Relaxed structures: C2/m NbSb2(20-1) on C2/m Sb2AsS2(20-1)

5 cells of NbSb2(20-1) on 3 of Sb2AsS2(20-1), with [1-52] along [112]; the film is strained by +3.5% and −2.2% in the plane and −0.1% along its normal. The learned potential PET-MAD placed the film on the substrate, for up to three pairs of terminations. DFT then relaxed up to 6 Å on each side of the interface, with the rest of the substrate held and the rest of the film rigid, and the same atoms of each slab alone.

The interface (30 As, 30 Nb, 60 S and 120 Sb atoms), relaxed in r2SCAN+rVV10:
240
Lattice="1.9717 11.4368 0 -11.8304 0 0 0 0 53.76" pbc="T T F"
Sb -9.865 3.237 6.676
Sb -5.921 3.237 6.676
Sb -1.978 3.237 6.676
S -7.887 0.344 6.855
S -3.943 0.344 6.855
S 0 0.344 6.855
As -7.893 5.046 6.874
As -3.95 5.046 6.874
As -0.006 5.046 6.874
Sb -7.886 9.792 6.871
Sb -3.942 9.792 6.871
Sb 0.001 9.792 6.871
S -9.858 7.943 7.113
S -5.915 7.943 7.113
S -1.972 7.943 7.113
S -9.858 2.508 9.028
S -5.915 2.508 9.028
S -1.971 2.508 9.028
Sb -7.887 0.656 9.267
Sb -3.944 0.656 9.267
Sb 0 0.656 9.267
As -7.893 5.412 9.269
As -3.949 5.412 9.269
As -0.006 5.412 9.269
S -7.883 10.097 9.292
S -3.94 10.097 9.292
S 0.004 10.097 9.292
Sb -9.864 7.231 9.495
Sb -5.92 7.231 9.495
Sb -1.977 7.231 9.495
Sb -7.887 3.336 12.048
Sb -3.943 3.336 12.048
Sb 0 3.336 12.048
S -9.859 0.44 12.288
S -5.915 0.44 12.288
S -1.972 0.44 12.288
As -9.859 5.158 12.299
As -5.915 5.158 12.299
As -1.972 5.158 12.299
Sb -9.859 9.87 12.306
Sb -5.915 9.87 12.306
Sb -1.972 9.87 12.306
S -7.887 8.025 12.565
S -3.943 8.025 12.565
S 0 8.025 12.565
S -7.887 2.624 14.448
S -3.943 2.624 14.448
S 0 2.624 14.448
Sb -9.859 0.779 14.708
Sb -5.915 0.779 14.708
Sb -1.972 0.779 14.708
As -9.859 5.491 14.714
As -5.915 5.491 14.714
As -1.972 5.491 14.714
S -9.859 10.209 14.725
S -5.915 10.209 14.725
S -1.972 10.209 14.725
Sb -7.887 7.313 14.965
Sb -3.943 7.313 14.965
Sb 0 7.313 14.965
Sb -9.859 3.448 17.483
Sb -5.915 3.448 17.483
Sb -1.972 3.448 17.483
S -7.887 0.552 17.722
S -3.943 0.552 17.722
S 0 0.552 17.722
As -7.887 5.27 17.733
As -3.943 5.27 17.733
As 0 5.27 17.733
Sb -7.887 9.982 17.74
Sb -3.943 9.982 17.74
Sb 0 9.982 17.74
S -9.859 8.138 18
S -5.915 8.138 18
S -1.972 8.138 18
S -9.859 2.736 19.882
S -5.915 2.736 19.882
S -1.972 2.736 19.882
Sb -7.887 0.891 20.142
Sb -3.943 0.891 20.142
Sb 0 0.891 20.142
As -7.887 5.604 20.149
As -3.943 5.604 20.149
As 0 5.604 20.149
S -7.887 10.322 20.16
S -3.943 10.322 20.16
S 0 10.322 20.16
Sb -9.859 7.426 20.399
Sb -5.915 7.426 20.399
Sb -1.972 7.426 20.399
Sb -7.887 3.561 22.917
Sb -3.943 3.561 22.917
Sb 0 3.561 22.917
S -9.859 0.665 23.157
S -5.915 0.665 23.157
S -1.972 0.665 23.157
As -9.859 5.383 23.168
As -5.915 5.383 23.168
As -1.972 5.383 23.168
Sb -9.859 10.095 23.174
Sb -5.915 10.095 23.174
Sb -1.972 10.095 23.174
S -7.887 8.25 23.434
S -3.943 8.25 23.434
S 0 8.25 23.434
S -7.887 2.849 25.317
S -3.943 2.849 25.317
S 0 2.849 25.317
Sb -9.859 1.004 25.577
Sb -5.915 1.004 25.577
Sb -1.972 1.004 25.577
As -9.859 5.716 25.583
As -5.915 5.716 25.583
As -1.972 5.716 25.583
S -9.859 10.434 25.594
S -5.915 10.434 25.594
S -1.972 10.434 25.594
Sb -7.887 7.539 25.834
Sb -3.943 7.539 25.834
Sb 0 7.539 25.834
S 0.064 0.745 28.432
Sb -9.852 3.674 28.352
Sb -5.96 3.674 28.421
Sb -2.009 3.679 28.375
Sb 0.067 10.207 28.477
S -7.867 0.752 28.632
S -3.996 0.769 28.566
As -3.991 5.491 28.64
As -0.012 5.466 28.594
Sb -7.798 10.225 28.598
As -7.912 5.512 28.669
S -9.871 8.359 28.749
Sb -3.892 10.21 28.673
S -1.922 8.366 28.759
S -5.916 8.347 29.024
S -1.989 2.949 30.759
S -9.836 2.956 30.752
S -5.942 2.953 30.83
Sb 0.025 1.003 30.902
S 0.047 10.525 30.918
Sb -3.925 1.07 31.005
As -0.029 5.811 31.04
S -7.938 10.52 31.033
Sb -7.898 1.157 31.079
As -7.991 5.8 31.105
As -3.907 5.779 31.068
S -3.881 10.496 31.118
Sb -9.917 7.709 31.159
Sb -1.989 7.669 31.175
Sb -5.932 7.525 31.382
Sb -11.571 0.57 34.08
Sb -8.796 2.844 34.055
Sb -5.989 5.105 34.051
Sb -3.237 7.415 34.117
Sb -0.532 9.713 34.075
Sb -5.18 1.421 34.183
Sb -2.412 3.7 34.166
Sb 0.341 5.969 34.206
Sb -8.742 8.295 34.21
Sb -5.947 10.603 34.194
Nb -8.726 5.524 35.042
Nb -5.968 7.829 34.973
Nb -2.432 0.957 35.081
Nb 0.333 3.24 35.086
Nb -3.211 10.112 35.076
Nb -9.537 0.967 36.129
Nb -6.775 3.253 36.123
Nb -4.017 5.537 36.142
Nb -1.244 7.817 36.146
Nb 1.504 10.102 36.122
Sb -7.519 9.615 36.648
Sb -6.748 0.472 36.668
Sb -3.99 2.761 36.666
Sb -1.243 5.026 36.681
Sb -10.292 7.309 36.669
Sb -0.451 1.409 37.127
Sb -9.509 3.704 37.117
Sb -6.753 6.001 37.089
Sb -4.006 8.278 37.112
Sb -1.235 10.556 37.123
Sb -9.665 1.093 39.091
Sb -6.904 3.381 39.091
Sb -4.144 5.668 39.091
Sb -1.383 7.956 39.091
Sb 1.377 10.243 39.091
Sb -3.378 2.071 39.413
Sb -0.617 4.358 39.413
Sb -9.687 6.645 39.413
Sb -6.927 8.933 39.413
Sb -4.167 11.22 39.413
Nb -0.603 1.574 40.045
Nb -9.673 3.862 40.045
Nb -6.913 6.149 40.045
Nb -4.152 8.437 40.045
Nb -1.392 10.724 40.045
Nb -7.686 1.55 41.191
Nb -4.925 3.838 41.191
Nb -2.165 6.125 41.191
Nb 0.596 8.412 41.191
Nb -8.474 10.7 41.191
Sb -4.909 1.058 41.827
Sb -2.148 3.345 41.827
Sb 0.612 5.633 41.827
Sb -8.458 7.92 41.827
Sb -5.697 10.207 41.827
Sb -10.451 2.03 42.148
Sb -7.691 4.318 42.148
Sb -4.93 6.605 42.148
Sb -2.17 8.893 42.148
Sb 0.59 11.18 42.148
Sb -7.817 1.695 44.108
Sb -5.057 3.982 44.108
Sb -2.297 6.27 44.108
Sb 0.464 8.557 44.108
Sb -8.606 10.845 44.108
Sb -4.268 0.358 44.51
Sb -1.508 2.646 44.51
Sb -10.578 4.933 44.51
Sb -7.817 7.221 44.51
Sb -5.057 9.508 44.51
Nb -10.577 2.162 45.067
Nb -7.816 4.449 45.067
Nb -5.056 6.736 45.067
Nb -2.296 9.024 45.067
Nb 0.465 11.311 45.067
Nb -5.833 2.146 46.114
Nb -3.073 4.434 46.114
Nb -0.312 6.721 46.114
Nb -9.382 9.008 46.114
Nb -6.622 11.296 46.114
Sb -3.07 1.675 46.965
Sb -0.309 3.962 46.965
Sb -9.379 6.25 46.965
Sb -6.619 8.537 46.965
Sb -3.858 10.824 46.965
Sb -11.3 0.254 47.209
Sb -8.539 2.541 47.209
Sb -5.779 4.829 47.209
Sb -3.018 7.116 47.209
Sb -0.258 9.403 47.209

The strained slab of C2/m NbSb2(20-1) alone (30 Nb and 60 Sb atoms), relaxed in r2SCAN+rVV10:
90
Lattice="1.9717 11.4368 0 -11.8304 0 0 0 0 26.88" pbc="T T F"
Sb -11.532 0.547 6.86
Sb -8.772 2.834 6.86
Sb -6.012 5.121 6.86
Sb -3.251 7.409 6.86
Sb -0.491 9.696 6.86
Sb -5.152 1.405 7.005
Sb -2.391 3.692 7.005
Sb 0.369 5.979 7.005
Sb -8.701 8.267 7.005
Sb -5.94 10.554 7.005
Nb -2.394 0.935 7.9
Nb 0.367 3.222 7.9
Nb -8.703 5.509 7.9
Nb -5.943 7.797 7.9
Nb -3.183 10.084 7.9
Nb -9.522 0.958 8.953
Nb -6.762 3.245 8.953
Nb -4.001 5.533 8.953
Nb -1.241 7.82 8.953
Nb 1.52 10.107 8.953
Sb -6.733 0.455 9.464
Sb -3.973 2.742 9.464
Sb -1.212 5.03 9.464
Sb -10.282 7.317 9.464
Sb -7.522 9.604 9.464
Sb -0.422 1.398 9.947
Sb -9.492 3.685 9.947
Sb -6.731 5.973 9.947
Sb -3.971 8.26 9.947
Sb -1.21 10.547 9.947
Sb -9.642 1.08 11.914
Sb -6.882 3.367 11.914
Sb -4.122 5.655 11.914
Sb -1.361 7.942 11.914
Sb 1.399 10.23 11.914
Sb -3.355 2.057 12.236
Sb -0.595 4.345 12.236
Sb -9.665 6.632 12.236
Sb -6.905 8.919 12.236
Sb -4.144 11.207 12.236
Nb -0.581 1.561 12.868
Nb -9.651 3.849 12.868
Nb -6.89 6.136 12.868
Nb -4.13 8.423 12.868
Nb -1.369 10.711 12.868
Nb -7.663 1.537 14.014
Nb -4.903 3.824 14.014
Nb -2.142 6.112 14.014
Nb 0.618 8.399 14.014
Nb -8.452 10.687 14.014
Sb -4.886 1.044 14.65
Sb -2.126 3.332 14.65
Sb 0.634 5.619 14.65
Sb -8.435 7.907 14.65
Sb -5.675 10.194 14.65
Sb -10.429 2.017 14.971
Sb -7.668 4.304 14.971
Sb -4.908 6.592 14.971
Sb -2.148 8.879 14.971
Sb 0.613 11.167 14.971
Sb -7.795 1.682 16.932
Sb -5.035 3.969 16.932
Sb -2.274 6.256 16.932
Sb 0.486 8.544 16.932
Sb -8.584 10.831 16.932
Sb -4.246 0.345 17.334
Sb -1.485 2.632 17.334
Sb -10.555 4.92 17.334
Sb -7.795 7.207 17.334
Sb -5.034 9.495 17.334
Nb -10.555 2.148 17.891
Nb -7.794 4.436 17.891
Nb -5.034 6.723 17.891
Nb -2.273 9.01 17.891
Nb 0.487 11.298 17.891
Nb -5.811 2.133 18.937
Nb -3.05 4.42 18.937
Nb -0.29 6.708 18.937
Nb -9.36 8.995 18.937
Nb -6.599 11.282 18.937
Sb -3.047 1.662 19.789
Sb -0.287 3.949 19.789
Sb -9.357 6.236 19.789
Sb -6.597 8.524 19.789
Sb -3.836 10.811 19.789
Sb -11.277 0.241 20.033
Sb -8.517 2.528 20.033
Sb -5.756 4.816 20.033
Sb -2.996 7.103 20.033
Sb -0.236 9.39 20.033
